Relaxed structures: Pbcn BiVO4(010) on P42/nmc HfO2(001)

1 cell of BiVO4(010) on 2 of HfO2(001), with [001] along [110]; the film is strained by +0.5% and −4.1% in the plane and +1.4% along its normal. The learned potential PET-MAD placed the film on the substrate, for up to three pairs of terminations. DFT then relaxed up to 6 Å on each side of the interface, with the rest of the substrate held and the rest of the film rigid, and the same atoms of each slab alone.

The interface (8 Bi, 14 Hf, 60 O and 8 V atoms), relaxed in r2SCAN+rVV10:
90
Lattice="3.5642 3.5642 0 -3.5642 3.5642 0 0 0 56" pbc="T T F"
O -1.809 3.572 7.375
O 1.755 3.572 7.375
Hf 1.76 1.789 8.319
Hf 1.76 5.354 8.319
O -0.022 1.791 9.252
O -0.022 5.355 9.252
O -1.803 3.571 9.984
O 1.761 3.571 9.984
Hf -0.024 3.565 10.957
Hf 3.541 3.565 10.957
O -0.004 1.783 11.956
O -0.004 5.347 11.956
O -1.78 3.564 12.553
O 1.784 3.564 12.553
Hf -1.782 1.782 13.567
Hf 1.782 1.782 13.567
O 0 1.782 14.605
O 0 5.346 14.605
O -1.782 3.564 15.105
O 1.782 3.564 15.105
Hf 0 0 16.143
Hf 0 3.564 16.143
O 0 1.782 17.181
O 0 5.346 17.181
O -1.782 3.564 17.681
O 1.782 3.564 17.681
Hf -1.782 1.782 18.719
Hf 1.782 1.782 18.719
O -0.01 5.613 19.665
O 0.018 1.808 19.782
O -1.712 3.651 20.258
O 1.692 3.749 20.39
Hf -3.52 3.571 21.218
Hf -0.041 3.515 21.441
O -0.436 5.415 22.189
O -0.141 1.692 22.395
O -1.91 3.456 22.872
O 1.309 3.647 23.173
Hf -1.83 5.292 23.837
Hf -1.784 1.816 24.098
O -0.153 5.842 24.811
O 0.052 1.631 24.976
O -1.475 3.582 25.54
O 1.418 4.062 25.884
Bi -0.063 0.105 26.696
V -0.103 3.699 26.664
O 0.085 2.342 27.647
O -0.511 5.017 27.657
O 2.013 3.944 28.688
O -2.257 3.34 28.781
V 1.691 5.404 29.558
Bi 1.724 1.845 29.745
O -0.559 2.082 30.604
O 0.361 5.101 30.588
O 1.909 3.123 31.939
O -2.078 4.105 31.935
Bi 1.697 5.393 32.802
V 1.696 1.831 33.01
O 0.176 2.108 33.859
O -0.35 5.124 33.864
O -2.13 3.344 34.675
O 1.959 3.887 34.673
V 3.478 3.611 35.524
Bi -0.087 3.614 35.737
O 0.129 1.337 36.598
O -0.298 5.885 36.598
O -1.365 3.309 37.984
O 1.199 3.913 37.983
Bi 3.477 3.616 38.846
V -0.083 3.613 39.043
O 0.249 2.115 39.899
O -0.422 5.112 39.895
O -2.206 3.329 40.736
O 2.034 3.897 40.729
V 1.699 5.395 41.587
Bi 1.701 1.83 41.782
O -0.585 2.131 42.648
O 0.416 5.091 42.645
O 2.001 3.109 44.033
O -2.166 4.122 44.035
Bi 1.7 5.392 44.913
V 1.7 1.833 45.082
O 0.18 2.177 45.913
O -0.35 5.042 45.913
O -2.135 3.308 46.789
O 1.97 3.9 46.763
Bi -0.085 3.605 47.715
V 3.473 3.606 47.694
O 0.148 1.369 48.661
O -0.356 5.852 48.662

The strained slab of Pbcn BiVO4(010) alone (8 Bi, 32 O and 8 V atoms), relaxed in r2SCAN+rVV10:
48
Lattice="3.5642 3.5642 0 -3.5642 3.5642 0 0 0 35.84" pbc="T T F"
O -1.413 3.366 6.562
O 1.231 3.869 6.562
V -0.092 3.622 7.527
Bi 3.471 3.624 7.503
O 0.198 2.106 8.447
O -0.387 5.143 8.438
O -2.222 3.365 9.295
O 2.036 3.881 9.291
V 1.691 5.405 10.119
Bi 1.69 1.841 10.303
O -0.597 2.117 11.176
O 0.414 5.123 11.172
O 1.903 3.13 12.565
O -2.084 4.113 12.562
Bi 1.691 5.4 13.429
V 1.69 1.838 13.637
O 0.17 2.116 14.486
O -0.357 5.131 14.491
O -2.136 3.352 15.301
O 1.953 3.895 15.3
V 3.472 3.619 16.151
Bi -0.094 3.622 16.363
O 0.123 1.344 17.224
O -0.305 5.892 17.225
O -1.372 3.316 18.611
O 1.193 3.921 18.609
Bi 3.471 3.624 19.472
V -0.089 3.62 19.669
O 0.243 2.123 20.526
O -0.428 5.119 20.522
O -2.212 3.336 21.362
O 2.028 3.905 21.355
V 1.693 5.402 22.214
Bi 1.695 1.837 22.409
O -0.591 2.138 23.275
O 0.41 5.098 23.272
O 1.995 3.116 24.66
O -2.172 4.129 24.661
Bi 1.694 5.399 25.539
V 1.693 1.841 25.709
O 0.173 2.184 26.54
O -0.356 5.049 26.54
O -2.141 3.315 27.415
O 1.964 3.907 27.39
Bi -0.092 3.612 28.342
V 3.467 3.614 28.321
O 0.142 1.376 29.287
O -0.362 5.859 29.289
